Relaxed point defects in Cs2PtO2 (I4/mmm)

Each is one defect in a periodic cell, named by the atoms that it adds and removes. Nearby atoms may have rearranged, and its site needn't be the most stable one. Unless it was free, the lattice is the bulk crystal's, which may come from another functional.

One O vacancy (Cs24O23Pt12, net moment 0.2 μB), relaxed in r2SCAN+rVV10:
59
Lattice="-6.6207 -6.6207 6.8911 0 13.2413 -13.7822 -13.2413 -17.6551 0" pbc="T T T"
O -8.895 0.007 -11.887
Cs -11.144 -2.337 -11.844
Cs -13.241 -8.631 -9.175
Cs -13.241 -4.636 -9.03
Cs -8.8 0.071 -8.872
Cs -4.205 4.341 -8.869
Cs -17.834 -8.972 -8.759
O -2.135 6.732 -8.838
O -15.579 -6.681 -8.677
O -11.124 -2.358 -8.741
O -6.62 2.119 -8.512
Pt -15.341 -10.925 -6.992
Pt -11.047 -2.288 -6.902
Pt -6.62 -2.164 -6.866
Pt -6.62 3.09 -6.884
Pt -15.542 -6.65 -6.837
Pt -10.94 -6.65 -6.837
Pt -6.62 5.599 -6.277
O -15.332 -10.927 -5.149
O -10.971 -2.223 -5.057
O -6.62 3.969 -5.086
O -10.967 -6.614 -4.995
O -6.62 -2.129 -5.023
Cs -13.241 -8.735 -4.853
Cs -8.835 0.052 -4.936
Cs -4.406 0.052 -4.936
Cs -8.788 -4.426 -4.832
Cs -13.241 -4.453 -4.72
Cs -3.872 4.324 -4.736
Cs -15.418 -10.983 -2.056
Cs -11.064 -10.983 -2.056
Cs -6.62 -6.738 -2.086
Cs -11.062 -6.55 -1.98
Cs -6.62 -2.197 -2.042
Cs -15.269 -15.593 -1.867
O -13.241 -13.192 -1.883
O -8.737 -8.978 -1.85
O -4.484 0.111 -1.947
O -17.524 -13.302 -1.786
O -13.241 -8.803 -1.814
O -8.733 -4.458 -1.79
Pt -17.762 -17.546 -0.101
O -13.241 -16.894 0.03
Pt -13.241 -13.184 -0.038
Pt -8.814 -8.909 -0.011
Pt -8.656 -4.557 0.05
Pt -4.585 -4.557 0.05
O -17.77 -17.548 1.742
O -13.241 -13.239 1.802
O -8.891 -8.844 1.834
Cs -15.338 -15.579 1.938
O -8.6 -4.653 1.896
O -4.641 -4.653 1.896
Cs -6.62 -2.19 2.013
Cs -11.073 -11.047 2.059
Cs -6.62 -6.853 2.112
Cs -2.748 -2.296 2.155
Cs -9.036 -8.901 4.913
O -11.128 -11.078 5.101
